Relaxed surfaces of Ni2TiHg (Pmma)

Miller indices refer to the conventional cell with roughly a = 4.3 Å, b = 3.0 Å, c = 8.7 Å. A slab's termination, or an adsorbate's site, needn't be the most stable one. Unless it was free, the lattice is the bulk crystal's, which may come from another functional.

A (001) slab (4 Hg, 8 Ni and 4 Ti atoms), relaxed in r2SCAN:
16
Lattice="3.1001 0 0 0 4.2771 0 0 0 29.4277" pbc="T T F"
Hg 1.55 1.069 7.257
Ni 0 3.208 7.425
Ti 1.55 3.208 9.305
Ni 0 1.069 9.713
Ni 0 3.208 11.244
Ti 1.55 1.069 11.575
Ni 0 1.069 13.545
Hg 1.55 3.208 13.553
Hg 1.55 1.069 15.875
Ni 0 3.208 15.883
Ti 1.55 3.208 17.853
Ni 0 1.069 18.184
Ni 0 3.208 19.715
Ti 1.55 1.069 20.123
Ni 0 1.069 22.002
Hg 1.55 3.208 22.171
